Relaxed point defects in SrTiO3 (I4/mcm)

Each is one defect in a periodic cell, named by the atoms that it adds and removes. Nearby atoms may have rearranged, and its site needn't be the most stable one. Unless it was free, the lattice is the bulk crystal's, which may come from another functional.

Rb in place of one Sr atom (O36RbSr11Ti12, charge +1), loosely relaxed in r2SCAN:
60
Lattice="8.2773 -2.7591 -3.9134 2.7591 8.2773 -3.9134 8.2773 2.7591 3.9134" pbc="T T T"
Ti 11.03 5.492 -7.801
Sr 8.286 5.436 -5.851
O 11.054 5.372 -5.876
Sr 13.77 5.526 -5.861
O 6.904 6.953 -4.185
O 9.66 1.385 -4.002
Ti 5.552 5.55 -3.968
O 4.133 6.881 -3.997
O 9.575 6.855 -4.008
O 9.645 4.112 -3.903
O 15.123 4.157 -3.864
Ti 11.044 5.545 -3.908
O 12.478 6.82 -3.912
O 15.211 6.925 -3.93
Ti 13.783 8.236 -3.903
Ti 8.341 2.816 -3.832
O 12.372 4.12 -3.812
O 6.915 4.177 -3.838
Ti 16.53 5.478 -3.806
O 6.723 1.354 -3.732
Ti 8.302 8.267 -3.74
O 6.038 0.761 -2.516
O 11.199 0.072 -1.95
O 2.779 2.693 -1.972
Sr 10.982 2.738 -1.985
O 13.791 2.654 -1.985
Sr 2.776 5.495 -1.973
O 10.926 5.625 -1.983
O 5.525 5.657 -1.98
O 13.751 8.123 -1.953
O 8.192 8.153 -1.952
Rb 8.39 -0.046 -1.932
O 8.304 2.784 -1.941
Sr 5.475 2.987 -1.917
Sr 8.285 5.496 -1.884
Sr 13.735 5.515 -1.936
O 16.389 5.471 -1.883
Sr 11.068 8.265 -1.902
Ti 13.689 2.588 -0.162
O 12.296 4.071 -0.204
O 4.205 1.365 -0.083
O 4.125 4.167 -0.09
O 1.444 1.322 -0.004
O 15.091 1.303 -0.015
Ti 2.757 2.74 -0.012
Ti 8.279 2.726 0.025
O 6.87 4.138 -0.046
O 9.598 4.16 0.002
Ti 5.501 5.536 -0.04
Ti 11.056 5.478 0
O 12.406 6.881 0.046
O 9.655 9.589 -0.009
O 9.712 1.402 0.09
O 9.596 6.891 0.089
O 6.888 1.353 0.155
O 12.408 1.386 0.289
Sr 5.538 2.692 1.938
Sr 8.316 5.455 1.947
O 8.264 2.812 1.968
Sr 10.953 2.79 1.964

Rb in place of one Sr atom (O78RbSr25Ti26, charge -1), relaxed in r2SCAN:
130
Lattice="11.0363 5.5182 0 8.2773 -8.2773 -3.9134 -2.7591 -2.7591 -11.7402" pbc="T T T"
Rb 5.516 -8.276 -13.699
O 8.361 -8.278 -13.697
Sr 8.27 -5.523 -13.705
O 11.037 -5.513 -13.699
Sr 13.802 -5.51 -13.706
O 5.516 -5.432 -13.696
Sr 11.037 -2.759 -13.699
O 13.711 -2.759 -13.697
O 1.475 -1.29 -11.759
O 9.567 1.282 -11.757
O 6.819 1.448 -11.754
O 6.871 -9.629 -11.66
Ti 8.274 -8.275 -11.75
O 9.759 -6.99 -11.733
O 4.163 -6.923 -11.66
O 7.005 -6.789 -11.704
O 12.513 -6.8 -11.747
Ti 5.515 -5.523 -11.743
Ti 11.035 -5.517 -11.741
O 4.055 -4.206 -11.724
O 9.559 -4.236 -11.746
O 15.065 -4.246 -11.702
O 1.289 -4.05 -11.74
O 6.805 -4.041 -11.728
O 12.313 -4.045 -11.726
Ti 2.759 -2.759 -11.743
Ti 8.273 -2.765 -11.74
Ti 13.798 -2.76 -11.747
O 4.226 -1.461 -11.744
O 9.74 -1.472 -11.74
O 6.986 -1.295 -11.741
O 12.484 -1.295 -11.727
Ti 5.524 0.003 -11.746
Ti 11.034 -0.003 -11.741
Sr 5.52 -8.277 -9.794
O 8.3 -8.259 -9.777
Sr 2.761 -5.52 -9.792
O 5.534 -5.498 -9.777
Sr 8.279 -5.519 -9.782
O 11.032 -5.518 -9.779
Sr 13.793 -5.521 -9.785
Sr -0.007 -2.752 -9.783
Sr 5.516 -2.761 -9.791
O 8.284 -2.764 -9.782
Sr 11.038 -2.758 -9.785
O 13.772 -2.77 -9.778
O 2.747 -2.747 -9.786
Sr 2.759 0.004 -9.791
O 5.522 0.007 -9.788
Sr 8.278 0 -9.787
O 11.028 0.01 -9.783
O 8.277 2.676 -9.785
Ti 8.281 -8.278 -7.832
O 6.802 -6.992 -7.822
O 9.561 -6.798 -7.808
Ti 5.517 -5.516 -7.831
Ti 11.04 -5.52 -7.821
O 1.469 -4.226 -7.832
O 6.998 -4.235 -7.815
O 12.513 -4.237 -7.822
O 4.232 -4.04 -7.839
O 9.753 -4.045 -7.817
O 15.271 -4.04 -7.834
Ti 2.758 -2.751 -7.831
Ti 8.278 -2.759 -7.823
Ti 13.793 -2.759 -7.836
O 1.308 -1.461 -7.813
O 6.803 -1.474 -7.842
O 12.321 -1.47 -7.827
O 4.053 -1.286 -7.833
O 9.568 -1.291 -7.829
O 15.08 -1.285 -7.843
Ti 5.523 0.004 -7.831
Ti 11.033 0.003 -7.828
O 6.992 1.278 -7.817
O 9.741 1.453 -7.813
Ti 8.278 2.762 -7.835
O 8.285 -8.303 -5.88
O 5.493 -5.508 -5.88
Sr 8.276 -5.52 -5.86
O 11.059 -5.526 -5.875
Sr 13.795 -5.515 -5.865
O 2.763 -2.763 -5.874
Sr 5.517 -2.759 -5.876
Sr 11.035 -2.761 -5.864
O 13.798 -2.755 -5.877
Sr 16.558 -2.755 -5.868
O 8.268 -2.735 -5.877
Sr 2.756 0 -5.877
O 5.513 -0.002 -5.874
Sr 8.28 0.001 -5.872
O 11.045 0.005 -5.871
Sr 13.797 -0.001 -5.875
O 8.262 2.736 -5.865
Sr 11.033 2.766 -5.879
O 9.763 -7.003 -3.953
O 6.922 -6.873 -3.996
O 9.632 -4.161 -3.992
O 6.789 -4.029 -3.955
Ti 8.278 -8.275 -3.916
Ti 5.52 -5.521 -3.917
Ti 11.033 -5.517 -3.914
O 4.039 -4.231 -3.929
O 15.1 -4.216 -3.914
O 12.35 -4.056 -3.924
Ti 2.761 -2.764 -3.918
Ti 8.277 -2.764 -3.912
Ti 13.796 -2.755 -3.919
O 4.235 -1.478 -3.913
O 15.243 -1.458 -3.927
O 9.738 -1.446 -3.928
O 1.479 -1.287 -3.922
O 6.99 -1.278 -3.931
O 12.495 -1.293 -3.914
Ti 5.523 -0.006 -3.915
Ti 11.031 0.001 -3.917
O 4.042 1.278 -3.921
O 9.566 1.295 -3.909
O 6.796 1.476 -3.905
O 12.321 1.474 -3.912
Ti 8.275 2.76 -3.922
O 9.748 4.047 -3.93
O 2.765 -2.765 -1.96
Sr 5.524 -2.77 -1.953
Sr 2.76 -0.005 -1.959
O 5.522 -0.012 -1.96
Sr 8.278 -0.001 -1.958
O 11.034 -0.004 -1.957
O 8.275 2.763 -1.962
Sr 11.035 2.761 -1.96
